Relaxed crystal structures

Nb2C (P-31m), relaxed in PBEsol:
{"group": "P-31m", "cell": {"a": 5.386, "c": 4.925}, "sites": [["Nb", "6k", 0.3367, 0, 0.2503], ["C", "1a", 0, 0, 0], ["C", "2d", "1/3", "2/3", 0.5]]}
